Relaxed surfaces of Ge2Cd2AsP3 (C2)

Miller indices refer to the conventional cell with roughly a = 12.4 Å, b = 5.8 Å, c = 5.8 Å, beta = 118.0°. A slab's termination, or an adsorbate's site, needn't be the most stable one. Unless it was free, the lattice is the bulk crystal's, which may come from another functional.

A (11-1) slab (3 As, 6 Cd, 6 Ge and 9 P atoms), relaxed in r2SCAN with the first 8 atoms held:
24
Lattice="6.8245 0 0 -1.9061 6.5914 0 0 0 24.9455" pbc="T T F"
P 4.115 0.867 11.302
Ge 6.338 1.596 11.419
Cd 1.947 4.907 11.525
P -0.431 3.935 11.591
As 0.554 0.657 13.402
Cd 3.02 1.595 13.509
Ge 5.391 4.823 13.512
P 3.157 4.144 13.644
P -0.375 4.281 6.915
P 3.726 0.726 7.379
Cd 6.05 1.891 7.699
Ge 1.521 5.037 7.768
As 3.072 4.008 9.27
Cd -1.253 4.921 9.312
Ge 2.923 1.577 9.389
P 0.692 0.882 9.539
P -0.231 4.114 15.383
Ge 1.986 4.868 15.556
P 4.005 0.629 15.714
Cd -0.399 1.568 15.761
Ge 2.506 1.611 17.148
Cd 5.171 5.113 17.239
As 2.781 3.974 17.677
P 0.641 0.876 18.072

A (001) slab (6 As, 12 Cd, 12 Ge and 18 P atoms), relaxed in r2SCAN:
48
Lattice="5.7966 0 0 0 12.357 0 0 0 29.8741" pbc="T T F"
As 2.149 11.591 7.519
Cd 2.681 1.801 8.276
P 1.48 4.067 8.417
Cd 4.978 7.688 8.419
P 3.95 10.348 8.614
Ge 3.065 5.811 9.044
Ge 0.201 11.775 9.196
P 4.801 1.417 9.64
P 1.509 7.562 9.709
Ge 0.141 3.394 10.279
Ge 2.679 9.482 10.464
P 4.339 5.005 10.901
P 1.349 11.234 11.129
Cd 3.091 0.789 11.562
Cd 0.081 6.87 11.728
As 1.368 2.707 12.296
As 4.166 8.843 12.3
Cd 2.966 4.65 13.022
Cd 5.73 10.791 13.192
P 4.302 0.433 13.82
P 1.461 6.568 13.851
Ge 0.007 2.171 14.275
Ge 2.882 8.363 14.311
P 4.58 4.072 14.902
P 1.682 10.247 14.972
Ge 5.78 5.956 15.563
Ge 2.905 12.148 15.599
P 4.36 7.751 16.023
P 1.404 1.529 16.054
Cd 2.832 3.528 16.682
Cd 0.068 9.669 16.852
As 1.267 5.476 17.574
As 4.266 11.612 17.578
Cd 2.979 7.449 18.147
Cd 0.192 1.173 18.312
P 4.248 3.085 18.745
P 1.441 9.314 18.973
Ge 5.578 4.837 19.41
Ge 3.039 10.925 19.595
P 1.902 0.545 20.234
P 4.407 6.757 20.165
Ge 3.1 2.544 20.678
Ge 0.167 8.508 20.83
P 1.052 3.971 21.26
Cd 2.08 6.631 21.455
P 4.378 10.252 21.457
Cd 5.579 0.161 21.598
As 5.047 2.728 22.355

A (11-1) slab (3 As, 6 Cd, 6 Ge and 9 P atoms), relaxed in r2SCAN with the first 8 atoms held:
24
Lattice="6.8245 0 0 -1.9061 6.5914 0 0 0 24.9043" pbc="T T F"
As 3.01 3.987 11.302
Ge 2.929 1.563 11.412
Cd -1.348 4.925 11.409
P 0.696 0.883 11.543
P 4.115 0.867 13.314
Ge 6.338 1.596 13.431
Cd 1.947 4.907 13.537
P -0.431 3.935 13.602
As 0.401 0.787 6.799
P 3.063 4.379 7.332
Cd 2.629 1.841 7.681
Ge 5.153 5.29 7.784
P -0.259 4.141 9.19
Cd -0.443 1.536 9.286
Ge 1.954 4.934 9.301
P 3.956 0.675 9.52
As 0.563 0.66 15.395
Ge 5.382 4.83 15.537
Cd 3.055 1.503 15.603
P 3.155 4.086 15.697
Ge 1.751 5.235 17.107
Cd 5.964 1.783 17.291
P -0.357 4.322 17.536
P 3.798 0.669 17.994

A (100) slab (6 As, 12 Cd, 12 Ge and 18 P atoms), relaxed in r2SCAN with the first 20 atoms held:
48
Lattice="5.8341 0 0 0 11.5932 0 0 0 30.7886" pbc="T T F"
As 2.96 1.607 12.66
P 0.043 4.165 12.66
As 2.96 7.403 12.66
P 0.043 9.961 12.66
Ge 4.457 2.927 14.044
Ge 4.457 8.723 14.044
Cd 1.462 5.752 14.074
Cd 1.462 11.549 14.074
P 5.695 1.466 15.4
P 3.187 4.364 15.389
P 5.695 7.262 15.4
P 3.187 10.16 15.389
Ge 4.425 0.028 16.745
Cd 1.585 2.854 16.714
Ge 4.425 5.825 16.745
Cd 1.585 8.651 16.714
P 3.004 1.266 18.129
As 0.087 4.505 18.129
P 3.004 7.063 18.129
As 0.087 10.302 18.129
As 5.321 5.08 7.022
P 3.403 6.48 7.107
Ge 1.524 5.767 8.489
Cd 4.714 3.189 8.711
Cd 4.114 8.248 8.729
Ge 2.287 0.593 8.851
P 2.712 10.115 9.797
P 0.306 1.404 9.914
P 2.7 4.292 9.925
P 0.331 7.266 9.902
Cd 4.464 5.752 11.2
Cd 4.462 11.529 11.207
Ge 1.453 2.916 11.3
Ge 1.473 8.734 11.279
Ge 1.594 0.018 19.489
Ge 1.574 5.836 19.509
Cd 4.417 2.855 19.589
Cd 4.418 8.631 19.581
P 0.347 1.394 20.863
P 2.715 4.368 20.887
P 2.741 10.1 20.875
P 0.336 7.218 20.992
Ge 0.76 9.288 21.939
Cd 4.166 0.292 22.076
Cd 4.766 5.352 22.059
Ge 1.524 2.87 22.299
P 5.479 3.583 23.681
As 3.561 2.182 23.766

A (201) slab (8 As, 16 Cd, 16 Ge and 24 P atoms), relaxed in r2SCAN:
64
Lattice="5.7966 0 0 0 20.5661 0 0 0 26.7926" pbc="T T F"
P 5.228 3.149 7.703
P 1.294 9.008 7.828
P 4.372 19.783 8.089
Ge 2.237 11.138 8.222
As 3.988 15.427 8.295
Ge 5.709 1.056 8.498
Cd 2.54 7.007 8.627
As 1.013 4.6 8.714
Cd 5.528 17.517 8.703
P 4.378 11.112 9.072
Cd 5.525 13.507 9.164
Cd 3.125 3.132 9.283
Ge 5.683 9.227 9.659
P 1.726 1.061 9.828
Ge 3.027 19.72 10.021
P 4.511 7.242 10.225
P 1.747 17.785 10.258
Ge 3.036 15.819 10.475
Ge 0.009 5.336 10.836
P 1.536 14.02 10.942
Cd 2.942 11.874 11.162
P 4.362 3.643 11.453
As 1.273 9.806 11.6
Cd 0.12 1.632 11.808
As 4.306 20.137 12.05
Cd 2.959 7.854 12.177
Cd 0.245 18.136 12.317
P 4.43 16.106 12.382
P 1.467 5.812 12.617
Ge 0.082 14.316 12.769
P 4.607 12.337 13.071
Ge 2.893 4.041 13.216
Ge 5.791 10.378 13.577
P 1.709 2.082 13.722
Ge 2.981 0.103 14.024
P 4.366 8.607 14.176
P 1.532 18.879 14.411
Cd 3.143 16.849 14.476
Cd 0.061 6.565 14.616
As 1.408 14.848 14.743
Cd 3.019 12.787 14.985
As 4.171 4.613 15.193
P 1.463 10.776 15.339
Cd 0.044 2.545 15.631
P 4.435 0.399 15.851
Ge 2.907 9.083 15.957
Ge 0.138 19.166 16.318
P 4.645 17.2 16.535
P 1.612 7.177 16.568
Ge 0.129 15.265 16.771
P 4.624 13.358 16.965
Ge 2.785 5.192 17.134
Cd 0.227 11.287 17.51
Cd 2.627 0.912 17.629
P 1.48 3.307 17.72
As 3.912 9.819 18.079
Cd 2.63 17.468 18.089
Cd 5.439 7.412 18.166
Ge 2.811 13.363 18.295
As 1.089 19.558 18.497
Ge 5.135 3.28 18.571
P 1.473 15.201 18.704
P 4.192 5.411 18.964
P 2.33 11.27 19.09

A (30-1) slab (6 As, 12 Cd, 12 Ge and 18 P atoms), relaxed in r2SCAN:
48
Lattice="5.7966 0 0 0 16.0576 0 0 0 24.6029" pbc="T T F"
P 1.406 12.231 6.918
As 1.229 16.02 7.043
P 1.816 8.024 7.11
P 1.527 3.69 7.416
Cd 0.41 6.017 7.646
Cd 0.362 10.01 7.688
Ge 0.337 13.93 7.826
Ge 0.207 1.919 7.969
Cd 2.824 11.862 9.096
Ge 2.726 7.923 9.199
Cd 2.83 15.859 9.242
P 4.198 1.956 9.307
Ge 2.833 3.887 9.349
As 4.137 5.909 9.268
P 4.243 9.733 9.405
P 4.436 13.883 9.385
P 1.376 7.913 11.158
As 1.206 11.766 11.248
P 1.557 3.773 11.314
Ge 5.67 9.716 11.287
Cd 5.796 1.749 11.361
Cd 5.737 5.777 11.371
Ge 5.66 13.793 11.388
P 1.341 15.618 11.362
Cd 2.839 7.632 13.232
Cd 2.898 11.66 13.242
P 4.24 13.848 13.241
Ge 2.762 15.673 13.215
Ge 2.772 3.694 13.316
P 4.455 9.636 13.288
As 4.104 1.643 13.355
P 4.274 5.496 13.445
P 1.345 3.676 15.198
P 1.538 15.584 15.218
As 1.239 7.5 15.335
Ge 5.731 9.522 15.254
P 1.3 11.453 15.296
Ge 5.625 5.486 15.404
Cd 5.728 13.607 15.361
Cd 5.722 1.547 15.507
Ge 3.105 11.49 16.634
Ge 3.235 15.537 16.777
Cd 3.261 3.399 16.915
Cd 3.308 7.392 16.957
P 4.425 9.72 17.187
P 4.714 5.385 17.493
As 4.128 13.447 17.559
P 4.304 1.178 17.685

A (101) slab (6 As, 12 Cd, 12 Ge and 18 P atoms), relaxed in r2SCAN:
48
Lattice="5.7966 0 0 0 15.9308 0 0 0 24.6685" pbc="T T F"
P 1.426 0.033 6.908
As 1.059 4.313 6.998
P 1.689 12.223 7.114
P 1.361 8.545 7.41
Cd 2.541 2.25 7.633
Cd 2.607 6.274 7.723
Ge 2.523 14.271 7.783
Ge 2.643 10.342 7.987
Cd 0.19 0.507 9.181
Ge 0.122 4.399 9.203
Cd 0.13 12.304 9.222
P 4.594 6.356 9.311
Ge 0.032 8.317 9.326
P 4.456 10.24 9.332
P 4.434 2.556 9.375
As 4.304 14.362 9.381
P 1.508 4.348 11.145
Ge 2.988 2.53 11.247
P 1.741 0.531 11.265
Cd 3.065 6.397 11.373
As 1.371 8.451 11.36
P 1.532 12.642 11.399
Ge 2.985 14.483 11.428
Cd 2.986 10.533 11.479
Cd 0.088 0.588 13.189
Ge 0.087 12.568 13.24
As 4.269 2.669 13.308
Cd 0.167 4.723 13.296
P 4.43 14.41 13.269
Ge 0.09 8.591 13.421
P 4.639 10.59 13.403
P 4.406 6.772 13.524
P 1.557 0.88 15.336
Ge 2.93 2.803 15.343
P 1.536 8.565 15.294
As 1.406 12.689 15.288
P 1.695 4.765 15.357
Cd 3.029 14.747 15.447
Ge 3.021 6.721 15.466
Cd 3.088 10.613 15.487
Ge 5.541 0.779 16.682
Cd 5.505 4.846 16.946
Ge 5.421 12.78 16.886
Cd 5.439 8.87 17.035
P 4.259 2.575 17.258
P 4.588 14.828 17.555
As 3.958 6.808 17.671
P 4.324 11.087 17.761

A (210) slab (6 As, 12 Cd, 12 Ge and 18 P atoms), relaxed in r2SCAN with the first 16 atoms held:
48
Lattice="5.8341 0 0 0.0868 15.9394 0 0 0 24.5589" pbc="T T F"
Ge 1.464 0.716 11.244
As 0.087 10.784 11.168
Cd 1.462 4.692 11.341
P 5.695 6.7 11.269
Cd 1.585 8.612 11.272
Ge 1.583 12.694 11.269
P 0.313 14.663 11.261
P 0.043 2.567 11.402
As 2.96 0.706 13.157
Ge 4.425 6.578 13.233
Ge 4.457 2.616 13.258
P 3.187 4.585 13.25
Cd 4.423 10.554 13.33
P 2.821 12.562 13.258
Cd 4.546 14.474 13.261
P 3.004 8.428 13.391
As 5.791 15.127 6.807
P 0.158 2.932 7.108
P 5.46 10.864 7.096
P 5.731 6.685 7.335
Ge 1.072 0.92 7.739
Cd 1.14 8.944 7.701
Cd 1.068 12.869 7.663
Ge 1.129 4.85 7.886
Cd 4.462 2.689 9.241
As 3.049 4.899 9.218
Ge 4.48 10.795 9.159
Cd 4.539 14.7 9.195
P 2.757 0.782 9.304
Ge 4.453 6.906 9.276
P 3.162 8.826 9.251
P 3.002 12.645 9.37
P 5.731 2.532 15.216
As 0.075 6.586 15.206
Ge 1.552 12.385 15.235
Cd 1.661 4.472 15.349
Ge 1.637 8.486 15.344
P 0.296 10.438 15.261
P 0.206 14.326 15.341
Cd 1.479 0.533 15.371
Ge 4.201 14.436 16.632
Ge 4.025 2.441 16.757
Cd 3.895 6.33 16.948
Cd 4.161 10.274 16.851
As 2.859 12.582 17.298
P 3.15 0.412 17.409
P 2.568 8.417 17.431
P 2.877 4.084 17.655

A (40-1) slab (8 As, 16 Cd, 16 Ge and 24 P atoms), relaxed in r2SCAN with the first 26 atoms held:
64
Lattice="5.7966 0 0 0 20.7134 0 0 0 26.7044" pbc="T T F"
P 4.331 9.171 11.154
P 1.433 19.528 11.154
Cd 0.044 0.974 11.36
Cd 2.943 11.33 11.36
P 1.632 2.925 11.812
P 4.53 13.282 11.812
Cd 0.044 4.877 12.264
Cd 2.943 15.234 12.264
P 1.433 7.036 12.469
P 4.331 17.393 12.469
Ge 5.768 8.803 12.967
Ge 2.87 19.16 12.967
As 4.19 0.448 13.352
As 1.292 10.805 13.352
Ge 2.87 2.45 13.738
Ge 5.768 12.807 13.738
P 4.331 4.217 14.235
P 1.433 14.574 14.235
Cd 2.943 6.376 14.441
Cd 0.044 16.733 14.441
P 4.53 8.328 14.893
P 1.632 18.685 14.893
Cd 2.943 10.28 15.345
Cd 0.044 20.636 15.345
P 1.433 2.082 15.55
P 4.331 12.439 15.55
As 0.563 19.911 7.434
P 1.468 3.357 7.955
P 4.489 14.004 7.997
Ge 0.137 1.473 8.271
Ge 3.482 11.917 8.365
P 1.893 7.791 8.497
Cd 0.479 5.69 8.629
Cd 3.423 16.204 8.556
P 4.818 18.524 8.614
Cd 2.762 19.959 9.04
P 1.392 11.942 9.314
Cd 0.335 9.555 9.371
P 4.071 1.438 9.508
Ge 2.841 3.379 9.868
Ge 0.038 13.792 9.864
As 4.189 5.369 10.212
As 1.349 15.849 10.217
Ge 2.818 7.396 10.567
Ge 5.76 17.832 10.667
Ge 2.862 14.134 16.038
Ge 5.716 3.857 16.137
As 1.291 5.884 16.492
As 4.247 16.117 16.487
Ge 5.739 7.874 16.837
Ge 2.936 18.175 16.841
P 1.173 9.815 17.197
Cd 3.233 1.698 17.333
P 4.29 20.025 17.39
Cd 5.66 12.008 17.664
Cd 3.377 5.563 18.075
P 1.919 13.443 18.09
Cd 0.524 15.763 18.148
P 4.792 3.463 18.207
Ge 0.583 20.05 18.339
Ge 3.036 9.78 18.433
P 4.366 7.896 18.75
P 1.591 17.963 18.707
As 3.461 12.056 19.27

A (10-1) slab (8 As, 16 Cd, 16 Ge and 24 P atoms), relaxed in r2SCAN:
64
Lattice="10.9394 0 0 0 11.5932 0 0 0 26.0479" pbc="T T F"
As 10.142 9.553 7.136
P 6.36 10.74 7.226
P 7.725 0.886 7.412
P 8.688 7.725 7.421
Ge 6.646 3.062 8.524
Ge 9.772 5.671 8.617
Ge 7.122 8.987 8.751
Cd 4.52 11.292 8.846
Ge 9.349 11.337 8.791
Cd 0.572 3.571 8.949
Cd 4.825 5.061 8.88
Cd 0.97 8.895 8.92
P 8.176 4.36 9.829
P 10.878 1.219 9.891
As 5.487 7.475 9.88
As 5.401 1.746 10.153
P 0.033 6.943 10.177
P 2.727 10.158 10.211
P 2.704 4.36 10.305
P 8.222 10.145 10.384
Ge 1.339 0.061 11.44
Cd 9.423 2.814 11.432
Cd 6.876 5.776 11.523
Ge 4.077 8.699 11.517
Ge 1.431 5.843 11.614
Cd 9.669 8.519 11.643
Cd 6.688 0.073 11.688
Ge 3.968 2.905 11.659
P 2.648 1.401 12.821
P 2.74 7.313 12.828
P 5.464 4.159 13.012
As 10.817 4.521 13.006
P 5.382 9.955 13.036
As 0.03 10.318 13.042
P 8.107 1.516 13.22
P 8.199 7.197 13.227
Ge 9.415 0.046 14.434
Cd 1.178 2.722 14.405
Cd 4.159 5.87 14.36
Ge 6.879 8.702 14.389
Ge 6.77 2.903 14.531
Cd 3.971 11.573 14.524
Ge 9.508 5.858 14.608
Cd 1.423 8.61 14.616
P 2.625 4.349 15.664
P 8.143 10.157 15.743
P 8.12 4.361 15.837
P 10.814 1.147 15.871
As 5.446 7.542 15.895
As 5.36 1.678 16.168
P 10.908 7.015 16.157
P 2.671 10.157 16.218
Cd 9.877 3.098 17.128
Cd 10.275 9.368 17.099
Cd 6.327 5.496 17.202
Cd 6.022 10.857 17.168
Ge 3.725 3.19 17.296
Ge 1.497 5.54 17.257
Ge 1.075 11.467 17.431
Ge 4.201 8.859 17.524
P 2.158 1.928 18.627
P 3.122 6.682 18.636
P 4.487 4.944 18.822
As 0.705 3.756 18.912

A (310) slab (8 As, 16 Cd, 16 Ge and 24 P atoms), relaxed in r2SCAN with the first 24 atoms held:
64
Lattice="10.6665 0 0 3.1435 11.2368 0 0 0 26.7259" pbc="T T F"
Cd 10.258 1.58 11.141
Cd 11.829 7.199 11.141
P 1.933 2.588 11.459
P 3.505 8.207 11.459
Cd 3.274 0.422 11.833
Cd 4.846 6.04 11.833
As 5.749 1.285 12.151
As 7.321 6.904 12.151
Ge 8.704 4.964 12.62
Ge 10.276 10.582 12.62
P 9.335 0.047 12.993
P 10.907 5.665 12.993
Ge 1.793 3.946 13.363
Ge 3.365 9.564 13.363
P 3.895 4.833 13.876
P 5.467 10.452 13.876
Cd 5.532 2.902 14.228
Cd 7.104 8.52 14.228
P 7.874 3.91 14.546
P 9.446 9.528 14.546
Cd 9.216 1.744 14.919
Cd 10.788 7.362 14.919
As 1.024 2.607 15.238
As 2.596 8.226 15.238
P 2.595 2.333 7.799
P 3.558 7.359 7.944
P 8.231 7.108 8.146
P 6.614 1.554 8.161
Ge 11.025 2.142 8.202
Cd 5.845 6.242 8.386
Cd 4.296 0.561 8.485
Cd 9.504 5.069 8.907
As 1.838 5.988 8.857
As 13.55 11.15 8.903
Cd 10.946 10.819 9.088
Ge 4.222 9.118 9.451
Ge 2.83 3.821 9.557
P 6.444 9.898 9.873
P 5.046 4.356 9.961
Ge 6.515 2.581 10.204
Ge 8.04 8.183 10.181
P 8.633 3.506 10.797
P 10.154 9.102 10.786
Ge 2.443 0.655 15.67
Ge 3.882 6.287 15.745
P 4.655 1.375 16.145
P 6.118 7.007 16.143
Ge 7.584 5.22 16.467
Ge 9.367 10.863 16.478
P 9.786 5.933 16.838
P 8.404 0.396 16.992
Cd 11.6 4.201 17.325
Cd 13.268 9.7 17.423
Cd 6.601 8.947 17.72
P 4.859 10.902 17.683
P 2.938 5.697 17.858
Cd 4.472 3.072 18.112
Ge 10.445 7.658 18.112
Ge 8.615 2.227 18.296
As 6.995 4.021 18.564
As 9.002 9.575 18.57
P 12.642 7.497 18.79
Ge 1.916 1.712 18.86
P 10.584 2.776 19.338
